Relaxed point defects in SiC (P63mc)

Each is one defect in a periodic cell, named by the atoms that it adds and removes. Nearby atoms may have rearranged, and its site needn't be the most stable one. Unless it was free, the lattice is the bulk crystal's, which may come from another functional.

Ge in place of one Si atom (C92GeSi91), relaxed in r2SCAN:
184
Lattice="1.5388 7.996 10.0762 10.7718 7.996 0 -9.233 10.6613 0" pbc="T T T"
Si -3.08 5.33 0.001
Si 0 5.328 0.003
Si 3.08 5.33 0.001
Si 6.155 5.331 0.004
Si -4.62 7.996 0.002
Si -1.541 7.994 0.004
Si 1.539 7.994 0.005
Si 4.617 7.997 0.002
Si 7.695 7.994 0.003
Si -6.159 10.663 0.003
Si -3.079 10.661 0.003
Si -0.001 10.66 0.002
Si 3.075 10.662 0.003
Si 6.154 10.663 0.001
Si -4.617 13.328 0.003
Si -1.538 13.326 0.001
Si 1.541 13.327 0.001
Si 4.618 13.324 0.004
Si 0.001 15.988 0.002
Si 3.076 15.99 0.004
C 1.6 2.701 1.864
C 0.001 5.332 1.892
C 3.085 5.341 1.89
C -4.621 7.998 1.89
C -1.541 7.995 1.892
C 1.54 7.996 1.893
C 4.62 8.001 1.891
C 7.695 7.995 1.892
C -6.158 10.662 1.892
C -3.08 10.658 1.891
C -0.003 10.66 1.89
C 3.072 10.66 1.891
C 6.145 10.66 1.889
C 9.172 10.698 1.863
C -4.605 13.325 1.891
C -1.536 13.32 1.889
C 1.541 13.325 1.889
C 4.619 13.32 1.892
C 7.689 13.337 1.89
C -3.076 15.991 1.892
C -0.006 15.98 1.89
C 3.083 15.982 1.892
C 1.538 18.586 1.865
Si -1.548 4.454 2.519
Si 1.55 4.454 2.519
Si -3.083 7.113 2.521
Si 0 7.11 2.523
Si 3.083 7.113 2.521
Si 6.155 7.107 2.521
Si -4.62 9.773 2.523
Si -1.54 9.772 2.522
Si 1.534 9.773 2.522
Si 4.61 9.776 2.52
Si 7.681 9.776 2.519
Ge 10.772 9.773 2.52
Si -6.142 12.442 2.52
Si -3.072 12.436 2.52
Si 0.003 12.437 2.519
Si 3.078 12.437 2.52
Si 6.157 12.436 2.519
Si -4.615 15.103 2.518
Si -1.541 15.095 2.519
Si 1.539 15.1 2.519
Si 4.618 15.095 2.52
Si -0.005 17.752 2.519
Si 3.081 17.753 2.522
C 1.539 4.441 4.415
C -0.001 7.107 4.418
C 3.078 7.108 4.416
C -4.62 9.772 4.416
C -1.541 9.772 4.416
C 1.537 9.773 4.416
C 4.615 9.773 4.415
C 7.693 9.771 4.414
C -6.156 12.438 4.416
C -3.078 12.436 4.414
C -0.001 12.438 4.414
C 3.077 12.437 4.415
C 6.155 12.437 4.414
C 9.23 12.438 4.415
C -4.616 15.102 4.413
C -1.541 15.103 4.413
C 1.538 15.102 4.414
C 4.615 15.102 4.414
C 7.692 15.104 4.416
C -3.079 17.767 4.416
C -0.002 17.767 4.416
C 3.074 17.767 4.418
C 1.536 20.432 4.489
Si -0.002 5.329 5.038
Si -1.541 7.996 5.04
Si 1.539 7.996 5.04
Si 4.616 7.996 5.041
Si -3.081 10.66 5.039
Si -0.002 10.661 5.039
Si 3.076 10.661 5.039
Si 6.155 10.66 5.039
Si -4.616 13.325 5.04
Si -1.54 13.326 5.038
Si 1.538 13.326 5.038
Si 4.616 13.326 5.038
Si 7.692 13.327 5.041
Si -6.153 15.991 5.038
Si -3.079 15.99 5.04
Si -0.002 15.989 5.041
Si 3.076 15.989 5.041
Si 6.153 15.991 5.041
Si -1.541 18.656 5.041
Si 4.613 18.656 5.041
Si 9.225 10.664 5.053
Si 1.536 18.649 5.057
Si 3.081 21.325 5.053
C 1.538 7.992 6.929
C -3.082 10.66 6.926
C -0.004 10.662 6.927
C 3.078 10.662 6.927
C 6.157 10.661 6.927
C -4.617 13.326 6.928
C -1.54 13.328 6.925
C 1.538 13.328 6.927
C 4.617 13.328 6.926
C 7.693 13.326 6.929
C 10.77 13.323 6.926
C -6.153 15.989 6.926
C -3.078 15.992 6.929
C 0 15.991 6.93
C 3.076 15.991 6.931
C 6.153 15.992 6.929
C 9.23 15.989 6.928
C 1.538 18.649 6.94
C -4.616 18.657 6.929
C -1.538 18.657 6.93
C 4.613 18.658 6.93
C -0.007 21.326 6.937
C 3.084 21.326 6.936
Si -0.002 8.883 7.555
Si 3.077 8.884 7.556
Si -1.545 11.552 7.553
Si 1.537 11.55 7.555
Si 4.62 11.552 7.554
Si 7.692 11.551 7.567
Si -3.078 14.215 7.559
Si -0.001 14.214 7.559
Si 3.078 14.214 7.56
Si 6.155 14.216 7.56
Si 9.233 14.213 7.56
Si -7.694 16.873 7.555
Si -4.617 16.88 7.56
Si -1.539 16.88 7.561
Si 1.538 16.876 7.568
Si 4.615 16.881 7.561
Si 7.692 16.88 7.56
Si -3.077 19.546 7.561
Si 0 19.546 7.562
Si 3.075 19.547 7.563
Si 6.153 19.545 7.56
Si 1.539 22.208 7.561
Si 4.619 22.211 7.567
C 1.537 11.549 9.449
C -1.545 11.553 9.443
C 4.621 11.552 9.443
C 10.771 16.88 9.45
C 3.077 24.87 9.444
C 3.074 8.885 9.451
C -3.078 14.216 9.453
C -0.001 14.213 9.454
C 3.078 14.214 9.455
C 6.156 14.216 9.454
C 9.234 14.213 9.455
C -4.619 16.882 9.455
C -1.54 16.88 9.455
C 1.538 16.876 9.461
C 4.616 16.881 9.456
C 7.695 16.881 9.454
C -3.079 19.546 9.456
C -0.002 19.544 9.456
C 3.076 19.546 9.456
C 6.154 19.544 9.454
C -1.54 22.211 9.458
C 1.539 22.209 9.454
C 4.621 22.211 9.458
Si -0.01 10.665 10.065
Si 3.084 10.667 10.066
Si 3.076 26.642 10.067
